Relaxed surfaces of ThLa7Sc8O24 (P-1)

Miller indices refer to the conventional cell with roughly a = 8.1 Å, b = 8.1 Å, c = 16.2 Å, alpha = 90.0°, beta = 90.0°, gamma = 91.4°. A slab's termination, or an adsorbate's site, needn't be the most stable one. Unless it was free, the lattice is the bulk crystal's, which may come from another functional.

A (102) slab (28 La, 96 O, 32 Sc and 4 Th atoms), relaxed in r2SCAN:
160
Lattice="8.1272 0 0 0.386 22.9222 0 0 0 26.7293" pbc="T T F"
O 2.1 3.278 8.14
O 2.283 14.66 8.137
O 6.202 5.08 8.177
O 1.796 9.083 8.222
O 6.421 10.939 8.206
O 6.417 16.597 8.216
O 2.149 20.525 8.208
O 6.45 22.321 8.177
O 3.973 6.917 8.646
La 4.183 9.761 8.742
O 4.19 18.347 8.669
La 3.998 4.397 8.945
La 4.206 15.83 8.865
La 8.171 4.24 8.998
Sc 5.99 6.921 8.962
La 8.388 15.709 8.982
Sc 5.951 1.132 9.095
Sc 1.912 1.55 9.139
Sc 6.081 12.659 9.108
Sc 2.124 12.934 9.123
Sc 6.165 18.363 9.145
La 4.148 21.423 9.118
O 3.847 0.887 9.162
O 7.921 1.84 9.167
Sc 2.061 7.294 9.176
Th 7.95 9.69 9.184
O 4.013 12.17 9.185
Sc 2.256 18.758 9.16
La 8.22 21.259 9.197
O 8.086 13.373 9.319
O 8.262 18.658 9.411
O 8.08 7.203 9.493
O 2.151 5.397 10.142
O 2.332 16.819 10.133
O 5.985 20.267 10.139
O 5.768 8.86 10.181
O 1.818 22.625 10.205
O 5.416 2.964 10.279
O 1.349 11.241 10.271
O 5.509 14.429 10.309
O 2.54 8.36 10.768
O 2.693 19.778 10.805
O 6.217 0.239 10.868
O 2.119 2.447 10.916
O 5.733 5.996 10.882
O 6.41 11.759 10.937
O 2.288 13.841 10.925
O 5.935 17.446 10.906
O 7.971 4.129 11.372
O 8.162 15.493 11.387
Th 8.254 12.966 11.721
La 4.11 1.47 11.821
La 8.051 1.517 11.784
O 8.049 9.388 11.761
Sc 5.946 4.206 11.902
Sc 1.853 4.294 11.916
Sc 1.991 9.999 11.867
La 4.28 12.888 11.876
Sc 2.068 15.726 11.919
Sc 6.116 15.653 11.926
O 8.261 20.86 11.89
Sc 6.236 21.381 11.924
Sc 2.167 21.472 11.909
La 7.765 7.014 11.967
Sc 6.018 9.927 11.967
La 7.999 18.489 12.002
O 4.219 21.972 11.957
La 3.897 6.959 12.077
O 4.006 10.52 12.134
La 4.052 18.406 12.129
O 3.895 4.299 12.416
O 4.086 15.77 12.468
O 1.592 6.068 12.958
O 6.483 13.897 13.038
O 1.798 17.505 12.983
O 6.25 2.503 13.092
O 5.724 8.174 13.075
O 1.391 11.65 13.119
O 5.838 19.671 13.068
O 1.255 0.139 13.185
O 6.676 16.916 13.545
O 6.539 5.405 13.611
O 1.68 14.552 13.637
O 1.447 3.157 13.691
O 2.206 8.88 13.654
O 2.478 20.306 13.662
O 6.518 22.472 13.746
O 6.339 10.987 13.772
O 3.845 1.285 14.262
O 4.036 12.756 14.313
O 3.925 6.534 14.595
La 4.264 21.571 14.6
La 4.033 10.096 14.652
La 8.445 21.488 14.727
Sc 5.862 1.329 14.81
Sc 1.814 1.402 14.804
Sc 1.913 7.128 14.763
La 8.292 10.041 14.763
Sc 1.985 12.849 14.827
Sc 6.077 12.761 14.814
O 4.098 18.005 14.773
Sc 6.149 18.505 14.82
Sc 2.08 18.596 14.805
O 8.182 19.117 14.839
La 3.65 4.167 14.853
Sc 5.94 7.056 14.862
La 8.006 15.538 14.946
La 3.82 15.585 14.908
Th 7.804 4.089 15.008
O 8.008 7.667 14.969
O 7.896 1.562 15.342
O 8.087 12.926 15.358
O 5.643 3.214 15.805
O 1.521 5.296 15.792
O 2.198 11.059 15.847
O 5.811 14.608 15.814
O 2.381 22.531 15.823
O 1.713 16.816 15.862
O 5.624 20.199 15.924
O 5.39 8.695 15.961
O 2.421 2.625 16.42
O 2.514 14.09 16.45
O 6.582 5.814 16.458
O 2.162 8.195 16.548
O 6.498 17.352 16.525
O 5.599 0.236 16.596
O 5.78 11.658 16.587
O 2.332 19.71 16.59
O 7.977 9.852 17.236
O 8.182 21.319 17.318
O 7.972 3.682 17.411
O 3.918 4.884 17.545
Th 8.107 7.364 17.545
La 8.224 18.718 17.533
Sc 5.807 4.12 17.607
Sc 1.85 4.396 17.622
Sc 5.87 9.761 17.553
O 8.137 15.215 17.562
Sc 6.018 15.505 17.59
Sc 1.979 15.923 17.634
O 4.084 16.168 17.567
La 4.168 18.554 17.611
Sc 6.061 21.219 17.569
Sc 2.152 21.614 17.585
La 7.669 1.346 17.748
La 7.887 12.814 17.731
Sc 1.94 10.133 17.767
La 3.932 12.657 17.784
La 3.724 1.225 17.865
La 3.748 7.294 17.987
O 3.958 10.138 18.084
O 4.127 21.63 18.06
O 1.514 0.458 18.513
O 1.509 6.116 18.523
O 6.134 7.972 18.507
O 6.168 19.452 18.521
O 5.647 2.395 18.592
O 1.728 11.975 18.552
O 5.831 13.777 18.589
O 1.867 17.656 18.553

A (010) slab (28 La, 96 O, 32 Sc and 4 Th atoms), relaxed in r2SCAN:
160
Lattice="8.1252 0 0 0.0028 16.1683 0 0 0 31.8997" pbc="T T F"
O 5.833 4.667 7.896
O 5.849 7.463 7.891
O 5.945 12.794 7.92
O 5.942 15.504 7.922
La 4.127 6.078 8.016
La 7.726 6.057 8.046
La 4.12 14.143 8.093
Th 7.751 14.152 8.116
O 1.915 14.155 9.022
O 1.964 6.053 9.063
O 8.008 12.481 9.648
O 7.976 4.328 9.722
O 7.98 7.771 9.711
O 8.005 15.828 9.666
Sc 5.945 0.049 9.849
Sc 5.927 4.002 9.802
Sc 5.937 8.132 9.802
Sc 5.954 12.075 9.85
Sc 1.835 4.104 9.977
Sc 1.83 8.022 9.97
Sc 1.852 12.15 9.973
Sc 1.86 16.144 9.974
O 5.832 2.018 10.051
O 5.827 10.111 10.071
O 3.882 12.348 10.13
O 3.884 15.951 10.144
O 3.867 4.195 10.239
O 3.868 7.922 10.201
O 1.865 2.022 10.354
O 5.838 6.06 10.375
O 1.849 10.103 10.362
O 5.901 14.15 10.396
La 4.006 2.059 11.66
La 7.931 2.079 11.734
La 3.979 10.061 11.667
La 7.929 10.048 11.788
O 1.587 4.534 11.906
La 3.87 6.077 11.924
La 7.683 6.072 11.891
O 1.608 7.565 11.89
O 1.635 12.649 11.879
La 3.856 14.134 11.948
La 7.724 14.148 11.95
O 1.633 15.671 11.89
O 6.451 0.269 11.987
O 6.369 3.778 11.994
O 6.386 8.312 11.968
O 6.49 11.895 11.968
O 5.679 6.05 13.507
O 3.917 8.525 13.52
O 3.942 11.699 13.497
O 5.688 14.157 13.484
O 3.933 0.473 13.558
O 3.909 3.553 13.567
O 1.369 10.117 13.627
O 1.289 2.006 13.666
Sc 1.884 4.111 13.904
Sc 1.876 8.021 13.908
Sc 5.937 8.07 13.944
Sc 5.939 12.124 13.916
Sc 1.903 12.17 13.902
Sc 1.907 16.116 13.899
Sc 5.933 16.165 13.939
Sc 5.926 4.056 13.965
O 2.465 6.05 14.235
O 2.494 14.159 14.196
O 7.979 7.695 14.344
O 7.974 4.344 14.431
O 6.268 10.115 14.388
O 7.998 12.604 14.395
O 7.992 15.747 14.444
O 6.31 2.005 14.509
La 3.995 2.046 15.701
La 3.993 10.078 15.672
Th 0.118 2.042 15.785
La 0.069 10.092 15.8
O 2.173 0.494 15.919
O 2.151 3.559 15.936
O 2.245 8.477 15.923
O 2.286 11.735 15.908
O 5.455 4.435 15.992
O 5.495 7.693 15.977
O 5.59 12.611 15.963
O 5.568 15.676 15.98
La 7.671 6.078 16.099
Th 7.622 14.127 16.115
La 3.747 6.092 16.228
La 3.746 14.124 16.198
O 1.43 14.165 17.39
O 7.874 0.423 17.455
O 7.868 3.566 17.505
O 1.472 6.054 17.511
O 7.892 11.826 17.469
O 7.886 8.475 17.556
O 5.246 2.011 17.703
O 5.276 10.12 17.664
Sc 1.815 12.114 17.935
Sc 1.808 0.004 17.961
Sc 5.834 0.053 18.001
Sc 1.801 4.046 17.983
Sc 5.838 4 17.998
Sc 1.804 8.1 17.955
Sc 5.865 8.149 17.992
Sc 5.856 12.058 17.996
O 6.451 14.164 18.234
O 6.371 6.053 18.272
O 3.831 12.617 18.333
O 3.808 15.697 18.341
O 2.052 2.013 18.416
O 3.799 4.471 18.402
O 3.823 7.645 18.379
O 2.061 10.12 18.393
La 0.016 2.022 19.95
O 1.251 4.275 19.932
O 1.355 7.857 19.931
O 1.371 12.392 19.905
O 1.289 15.901 19.913
O 6.107 0.499 20.01
La 3.885 2.036 19.951
O 6.105 3.521 20.021
O 6.133 8.604 20.01
La 0.057 10.098 20.009
La 3.871 10.093 19.975
O 6.154 11.636 19.993
La 7.936 6.122 20.112
La 3.761 6.109 20.233
La 3.734 14.11 20.239
La 7.935 14.091 20.165
O 1.839 2.02 21.504
O 5.891 6.067 21.537
O 1.902 10.109 21.525
O 5.875 14.148 21.545
O 3.873 8.248 21.699
O 3.873 11.975 21.66
O 3.856 0.219 21.755
O 3.858 3.821 21.77
O 1.913 6.059 21.829
O 1.909 14.152 21.849
Sc 5.881 0.026 21.925
Sc 5.888 4.02 21.926
Sc 5.911 8.147 21.93
Sc 5.905 12.065 21.923
Sc 1.786 4.095 22.05
Sc 1.803 8.038 22.097
Sc 1.813 12.168 22.097
Sc 1.795 16.121 22.051
O 7.861 0.342 22.234
O 7.886 8.398 22.189
O 7.889 11.842 22.178
O 7.858 3.689 22.252
O 5.776 10.117 22.837
O 5.825 2.015 22.878
La 3.62 2.027 23.807
Th 8.115 2.018 23.783
La 0.014 10.112 23.853
La 3.614 10.092 23.884
O 1.799 0.666 23.978
O 1.795 3.376 23.98
O 1.891 8.707 24.009
O 1.908 11.503 24.004

A (1-10) slab (28 La, 96 O, 32 Sc and 4 Th atoms), relaxed in r2SCAN with the first 64 atoms held:
160
Lattice="11.3543 0 0 -0.003 16.1683 0 0 0 26.7843" pbc="T T F"
La 2.897 2.043 11.623
La 8.577 2.032 11.637
La 2.898 10.082 11.643
La 8.564 10.091 11.634
O 5.126 6.055 11.727
O 10.798 6.053 11.722
O 5.113 14.153 11.724
O 10.777 14.158 11.663
Sc 0.009 0.009 11.936
Sc 0.016 4.042 11.925
Sc 5.685 4.052 11.902
Sc 5.678 8.081 11.918
Sc 11.349 8.087 11.919
Sc 5.657 12.126 11.911
Sc 11.342 12.116 11.934
Sc 5.664 16.159 11.9
O 0.56 2.015 12.112
O 0.547 10.113 12.11
O 6.229 10.115 12.114
O 6.25 2.01 12.174
La 2.775 6.086 12.193
La 8.463 6.077 12.203
La 2.776 14.125 12.214
La 8.45 14.136 12.2
O 9.643 0.404 13.09
O 4.023 0.507 13.138
O 9.66 3.621 13.098
O 3.98 8.492 13.093
O 9.656 8.495 13.096
O 3.956 11.717 13.074
O 9.631 11.731 13.08
O 4.037 3.544 13.15
O 1.142 7.668 13.649
O 6.82 7.667 13.646
O 1.156 12.583 13.638
O 1.173 15.727 13.634
O 1.153 4.445 13.652
O 6.781 4.402 13.681
O 6.76 12.602 13.689
O 6.733 15.73 13.712
Th 5.566 2.035 14.48
La 11.313 2.025 14.533
La 5.605 10.094 14.545
O 3.401 6.053 14.636
O 9.05 6.057 14.639
La 11.302 10.096 14.552
O 9.046 14.15 14.622
O 3.509 14.16 14.651
Sc 2.837 0 14.831
Sc 8.514 0 14.82
Sc 8.505 4.041 14.826
Sc 2.827 4.052 14.834
Sc 2.838 8.078 14.828
Sc 8.51 8.09 14.823
Sc 2.843 12.126 14.825
Sc 8.521 12.116 14.817
O 2.303 2.018 15.029
O 7.84 2.007 15
O 2.299 10.111 15.012
O 7.948 10.115 15.015
La 0.046 6.072 15.099
La 5.743 6.073 15.106
La 0.036 14.142 15.119
Th 5.782 14.133 15.171
O 6.537 16.025 8.146
O 0.885 4.086 8.213
O 6.522 4.177 8.156
O 0.856 7.945 8.166
O 6.599 7.951 8.172
O 6.606 12.281 8.171
O 0.835 12.404 8.179
O 0.86 15.979 8.236
La 5.666 2.02 8.717
Th 0.054 2.024 8.807
O 3.3 6.06 8.846
La 0.016 10.094 8.788
La 5.767 10.104 8.776
O 3.324 14.148 8.814
O 8.988 6.042 8.882
O 9.088 14.168 8.857
Sc 8.321 0.001 8.988
O 2.442 1.992 9.046
Sc 8.315 4.056 8.997
Sc 2.69 4.127 9.093
Sc 2.652 8.025 9.055
Sc 8.361 7.992 9.086
O 8.186 10.119 9.108
Sc 2.67 12.2 9.063
Sc 8.356 12.209 9.083
Sc 2.701 16.066 9.098
La 5.639 6.087 9.182
La 11.29 6.052 9.182
O 2.273 10.131 9.245
La 5.639 14.132 9.193
Th 11.307 14.149 9.262
O 7.85 2.013 9.364
O 10.237 0.458 10.139
O 10.217 3.511 10.15
O 4.456 0.416 10.218
O 4.459 3.596 10.217
O 4.476 8.515 10.175
O 10.179 8.5 10.19
O 4.46 11.721 10.176
O 10.209 11.797 10.16
O 1.752 4.385 10.842
O 7.426 4.426 10.844
O 1.729 7.703 10.828
O 7.418 7.752 10.833
O 7.413 12.469 10.833
O 1.665 12.604 10.777
O 1.701 15.75 10.807
O 7.416 15.765 10.834
O 4.629 0.441 15.872
O 10.231 0.368 15.901
O 4.604 3.61 15.887
O 10.225 3.635 15.917
O 4.561 8.449 15.921
O 10.25 8.447 15.907
O 4.594 11.775 15.897
O 10.254 11.793 15.889
O 1.654 4.445 16.548
O 1.643 12.542 16.515
O 7.269 12.638 16.508
O 7.273 15.652 16.515
O 1.647 15.767 16.515
O 7.335 4.449 16.576
O 1.649 7.671 16.551
O 7.328 7.68 16.569
O 5.029 14.163 17.352
La 2.808 2.022 17.543
O 5.228 6.056 17.544
La 2.818 10.103 17.533
La 8.451 2.031 17.586
Sc 11.183 3.946 17.646
O 10.945 6.058 17.581
Sc 11.188 8.175 17.649
La 8.435 10.095 17.575
Sc 11.187 12.039 17.65
Sc 11.184 0.091 17.651
Sc 5.514 3.957 17.664
Sc 5.5 8.163 17.662
Sc 5.479 12.086 17.744
O 11.051 14.152 17.695
Sc 5.497 0.047 17.754
O 0.503 2.02 17.913
O 6.14 2.011 17.917
O 0.504 10.106 17.885
O 6.116 10.121 17.888
La 2.905 6.071 17.953
La 8.602 6.065 17.951
La 2.796 14.144 17.978
La 8.586 14.147 18.013
O 9.422 0.159 18.549
O 9.417 11.966 18.537
O 3.695 0.125 18.571
O 3.737 3.917 18.565
O 9.422 3.902 18.588
O 3.73 8.208 18.589
O 9.42 8.226 18.58
O 3.684 12.007 18.585

A (100) slab (28 La, 96 O, 32 Sc and 4 Th atoms), relaxed in r2SCAN:
160
Lattice="8.1272 0 0 -0.0015 16.1683 0 0 0 31.9242" pbc="T T F"
O 1.769 4.676 7.913
O 1.787 7.457 7.908
O 1.758 12.775 7.925
O 1.764 15.522 7.928
La 0.06 6.082 7.975
La 3.714 14.151 8.014
La 3.678 6.056 8.059
Th 0.096 14.147 8.285
O 6.033 14.152 9.017
O 6.068 6.051 9.108
O 3.925 4.337 9.742
O 3.925 7.755 9.721
O 3.942 12.465 9.67
O 3.943 15.84 9.711
Sc 1.934 0.075 9.84
Sc 1.867 4.013 9.819
Sc 1.877 8.119 9.819
Sc 1.938 12.048 9.838
O 1.774 2.029 10.045
Sc 5.914 4.103 9.993
Sc 5.9 8.029 9.985
Sc 5.89 12.144 9.981
Sc 5.907 16.141 9.986
O 1.775 10.098 10.074
O 7.938 12.389 10.066
O 7.946 15.901 10.065
O 7.937 7.943 10.241
O 7.942 4.169 10.293
O 5.937 2.012 10.373
O 1.774 6.06 10.41
O 5.911 10.111 10.392
O 1.772 14.147 10.373
La 8.088 2.053 11.675
La 8.059 10.066 11.682
La 3.888 2.075 11.755
La 3.867 10.054 11.821
O 5.664 4.534 11.925
La 3.634 6.074 11.907
La 7.923 6.087 11.922
O 5.663 7.571 11.907
O 5.712 12.679 11.889
La 3.647 14.141 11.9
O 5.747 15.636 11.908
O 2.343 0.283 11.981
O 2.321 3.762 12.011
O 2.34 8.319 11.989
O 2.388 11.892 11.963
La 7.912 14.112 11.996
O 1.602 6.05 13.519
O 7.984 8.529 13.524
O 7.998 11.728 13.465
O 1.629 14.158 13.484
O 7.999 0.518 13.602
O 5.425 2.015 13.644
O 7.983 3.505 13.627
O 5.46 10.117 13.653
Sc 5.931 4.099 13.922
Sc 5.951 8.017 13.925
Sc 1.884 12.134 13.928
Sc 5.949 12.166 13.912
Sc 5.938 16.142 13.911
Sc 1.898 16.152 13.938
Sc 1.888 4.07 13.968
Sc 1.866 8.064 13.96
O 6.537 6.047 14.247
O 3.931 12.524 14.344
O 6.606 14.169 14.296
O 3.917 4.391 14.421
O 3.918 7.714 14.368
O 2.183 10.116 14.408
O 3.93 15.796 14.379
O 2.121 2.007 14.526
Th 8.08 2.036 15.645
La 8.06 10.095 15.685
La 4.125 2.037 15.824
La 4.118 10.076 15.798
O 6.397 0.432 15.944
O 6.313 8.481 15.937
O 6.386 11.799 15.924
O 6.359 3.57 15.958
O 1.352 4.366 16
O 1.426 7.685 15.987
O 1.379 12.596 15.966
O 1.341 15.733 15.98
La 3.62 6.089 16.126
La 3.614 14.129 16.1
La 7.806 6.07 16.24
Th 7.785 14.13 16.279
O 5.618 14.158 17.398
O 3.808 0.37 17.545
O 5.555 6.05 17.516
O 3.821 11.774 17.503
O 1.132 1.997 17.628
O 3.807 3.641 17.58
O 3.821 8.452 17.556
O 1.201 10.119 17.678
Sc 1.8 0.024 18.013
Sc 5.84 0.013 17.986
Sc 1.789 4 18.013
Sc 5.854 4.032 17.996
Sc 1.787 8.148 17.999
Sc 5.872 8.102 17.964
Sc 1.807 12.067 18.002
Sc 5.85 12.095 17.957
O 2.278 6.048 18.271
O 7.882 12.661 18.297
O 2.313 14.151 18.28
O 7.866 15.647 18.322
O 6.109 2.007 18.44
O 7.882 7.637 18.4
O 6.136 10.115 18.405
O 7.867 4.438 18.459
La 7.953 2.053 19.928
O 5.398 7.847 19.936
O 5.418 12.404 19.913
O 5.395 15.883 19.943
O 1.991 0.53 20.016
La 4.091 2.025 20.024
O 2.026 3.486 20.035
O 5.35 4.273 19.962
O 2.075 8.594 20.017
La 4.104 10.092 20.017
La 7.943 10.078 20.002
O 2.075 11.632 19.999
La 3.871 6.112 20.103
La 7.806 6.099 20.242
La 3.85 14.091 20.17
La 7.778 14.113 20.25
O 1.827 6.055 21.533
O 5.965 10.105 21.514
O 5.966 2.019 21.551
O 7.923 11.996 21.631
O 1.801 14.154 21.551
O 7.928 8.223 21.683
Sc 1.832 0.024 21.938
O 7.919 0.264 21.859
O 7.927 3.776 21.858
Sc 1.848 4.021 21.943
O 5.963 6.067 21.851
Sc 1.839 8.137 21.939
Sc 1.825 12.063 21.931
O 5.964 14.137 21.879
Sc 5.8 4.117 22.086
Sc 5.861 8.047 22.105
Sc 5.871 12.152 22.105
Sc 5.804 16.091 22.085
O 3.795 0.325 22.213
O 3.813 8.41 22.203
O 3.813 11.829 22.183
O 3.796 3.7 22.255
O 1.67 10.115 22.816
O 1.705 2.014 22.908
Th 7.642 2.018 23.64
La 4.024 2.014 23.91
La 4.06 10.11 23.866
La 7.679 10.083 23.95
O 5.974 0.643 23.997
O 5.981 3.391 23.999
O 5.951 8.708 24.017
O 5.969 11.49 24.012
